Relaxed crystal structures

BaAl2SiTe6 (P1), relaxed in r2SCAN+rVV10:
{"group": "P1", "cell": {"a": 7.101, "b": 7.218, "c": 6.927, "alpha": 104.51, "beta": 97.9, "gamma": 98}, "sites": [["Ba", "1a", 0, 0, 0], ["Si", "1a", 0.1541, 0.4137, 0.6182], ["Al", "1a", 0.589, 0.1505, 0.4657], ["Al", "1a", 0.4484, 0.5599, 0.2016], ["Te", "1a", 0.3809, 0.6895, 0.8781], ["Te", "1a", 0.8453, 0.4049, 0.7599], ["Te", "1a", 0.727, 0.8314, 0.4307], ["Te", "1a", 0.241, 0.0805, 0.5533], ["Te", "1a", 0.5442, 0.2169, 0.1131], ["Te", "1a", 0.1032, 0.5086, 0.2938]]}

BaGa2SiTe6 (P1), relaxed in r2SCAN+rVV10:
{"group": "P1", "cell": {"a": 7.071, "b": 7.199, "c": 6.919, "alpha": 104.38, "beta": 97.7, "gamma": 98.26}, "sites": [["Ba", "1a", 0, 0, 0], ["Si", "1a", 0.1565, 0.4163, 0.6161], ["Ga", "1a", 0.5915, 0.1544, 0.4627], ["Ga", "1a", 0.4512, 0.5639, 0.1988], ["Te", "1a", 0.3847, 0.6933, 0.8738], ["Te", "1a", 0.8471, 0.4081, 0.7588], ["Te", "1a", 0.734, 0.836, 0.4232], ["Te", "1a", 0.242, 0.0821, 0.552], ["Te", "1a", 0.5416, 0.2178, 0.1083], ["Te", "1a", 0.1035, 0.5111, 0.2913]]}

BaGa2GeTe6 (P1), relaxed in r2SCAN+rVV10:
{"group": "P1", "cell": {"a": 7.09, "b": 7.153, "c": 6.979, "alpha": 102.69, "beta": 98.54, "gamma": 98.73}, "sites": [["Ba", "1a", 0, 0, 0], ["Ge", "1a", 0.1631, 0.4235, 0.6071], ["Ga", "1a", 0.5936, 0.1547, 0.4551], ["Ga", "1a", 0.4533, 0.5713, 0.1885], ["Te", "1a", 0.3935, 0.7117, 0.8691], ["Te", "1a", 0.8462, 0.4031, 0.7518], ["Te", "1a", 0.7371, 0.8371, 0.4173], ["Te", "1a", 0.2466, 0.0783, 0.543], ["Te", "1a", 0.5433, 0.2259, 0.1038], ["Te", "1a", 0.1036, 0.5166, 0.2697]]}

BaGa2SnTe6 (P1), relaxed in r2SCAN+rVV10:
{"group": "P1", "cell": {"a": 7.071, "b": 7.154, "c": 7.257, "alpha": 98.05, "beta": 101.98, "gamma": 98.85}, "sites": [["Ba", "1a", 0, 0, 0], ["Sn", "1a", 0.1809, 0.435, 0.5663], ["Ga", "1a", 0.6019, 0.1358, 0.4082], ["Ga", "1a", 0.4636, 0.5728, 0.1482], ["Te", "1a", 0.4179, 0.7334, 0.8404], ["Te", "1a", 0.8439, 0.3703, 0.7029], ["Te", "1a", 0.7445, 0.8211, 0.3879], ["Te", "1a", 0.2629, 0.0706, 0.5021], ["Te", "1a", 0.5417, 0.2296, 0.0704], ["Te", "1a", 0.1055, 0.5285, 0.2045]]}

BaBeSi2Te6 (P1), relaxed in r2SCAN+rVV10:
{"group": "P1", "cell": {"a": 6.938, "b": 6.87, "c": 6.96, "alpha": 98.75, "beta": 100.8, "gamma": 100.71}, "sites": [["Ba", "1a", 0, 0, 0], ["Be", "1a", 0.1708, 0.4623, 0.5831], ["Si", "1a", 0.5841, 0.1914, 0.4461], ["Si", "1a", 0.4264, 0.6116, 0.1586], ["Te", "1a", 0.3986, 0.7387, 0.8396], ["Te", "1a", 0.8642, 0.4109, 0.7144], ["Te", "1a", 0.7183, 0.87, 0.3982], ["Te", "1a", 0.2522, 0.1328, 0.5387], ["Te", "1a", 0.5343, 0.2778, 0.1014], ["Te", "1a", 0.0974, 0.556, 0.2564]]}

BaZnSi2Te6 (P1), relaxed in r2SCAN+rVV10:
{"group": "P1", "cell": {"a": 6.968, "b": 6.918, "c": 7.148, "alpha": 96.95, "beta": 102.7, "gamma": 100.04}, "sites": [["Ba", "1a", 0, 0, 0], ["Zn", "1a", 0.1788, 0.4605, 0.5758], ["Si", "1a", 0.5864, 0.1722, 0.4318], ["Si", "1a", 0.4362, 0.6087, 0.1523], ["Te", "1a", 0.4171, 0.7505, 0.8454], ["Te", "1a", 0.8496, 0.3876, 0.7057], ["Te", "1a", 0.7247, 0.8552, 0.3957], ["Te", "1a", 0.2572, 0.1046, 0.5152], ["Te", "1a", 0.5392, 0.2755, 0.0976], ["Te", "1a", 0.0979, 0.5519, 0.2213]]}

BaBeGe2Te6 (P1), relaxed in r2SCAN+rVV10:
{"group": "P1", "cell": {"a": 6.974, "b": 6.957, "c": 6.971, "alpha": 99.43, "beta": 100.39, "gamma": 100.27}, "sites": [["Ba", "1a", 0, 0, 0], ["Be", "1a", 0.1702, 0.4614, 0.5851], ["Ge", "1a", 0.588, 0.1899, 0.4489], ["Ge", "1a", 0.4312, 0.6074, 0.159], ["Te", "1a", 0.3966, 0.7387, 0.8333], ["Te", "1a", 0.8717, 0.4159, 0.7251], ["Te", "1a", 0.7334, 0.8668, 0.4009], ["Te", "1a", 0.2465, 0.1329, 0.5436], ["Te", "1a", 0.5281, 0.2609, 0.0897], ["Te", "1a", 0.0935, 0.5524, 0.261]]}

BaBeSi2Te6 (I4/mcm), relaxed in r2SCAN+rVV10:
{"group": "I4/mcm", "cell": {"a": 8.448, "c": 19.247}, "sites": [["Ba", "4a", 0, 0, 0.25], ["Be", "4b", 0, 0.5, 0.25], ["Si", "8g", 0, 0.5, 0.0835], ["Te", "8h", 0.1626, 0.6626, 0], ["Te", "16l", 0.3384, 0.8384, 0.1675]]}

BaBeSi2Te6 (P1), relaxed in r2SCAN+rVV10:
{"group": "P1", "cell": {"a": 6.948, "b": 6.911, "c": 13.843, "alpha": 99.84, "beta": 99.83, "gamma": 100.76}, "sites": [["Ba", "1a", 0, 0, 0], ["Ba", "1a", -0.0105, 0.01, 0.5154], ["Be", "1a", 0.1666, 0.4489, 0.3062], ["Si", "1a", 0.5771, 0.186, 0.2398], ["Si", "1a", 0.4204, 0.6, 0.0971], ["Si", "1a", 0.1549, 0.4417, 0.8069], ["Be", "1a", 0.5811, 0.1818, 0.7293], ["Si", "1a", 0.4453, 0.5996, 0.5948], ["Te", "1a", 0.3818, 0.7272, 0.4356], ["Te", "1a", 0.8577, 0.4115, 0.3715], ["Te", "1a", 0.7151, 0.8679, 0.2075], ["Te", "1a", 0.2388, 0.1167, 0.2777], ["Te", "1a", 0.5389, 0.2731, 0.0667], ["Te", "1a", 0.0918, 0.5428, 0.1436], ["Te", "1a", 0.4038, 0.7311, 0.9362], ["Te", "1a", 0.8362, 0.4094, 0.8679], ["Te", "1a", 0.7098, 0.8741, 0.7139], ["Te", "1a", 0.262, 0.1171, 0.786], ["Te", "1a", 0.5237, 0.2604, 0.5659], ["Te", "1a", 0.1008, 0.5515, 0.6407]]}
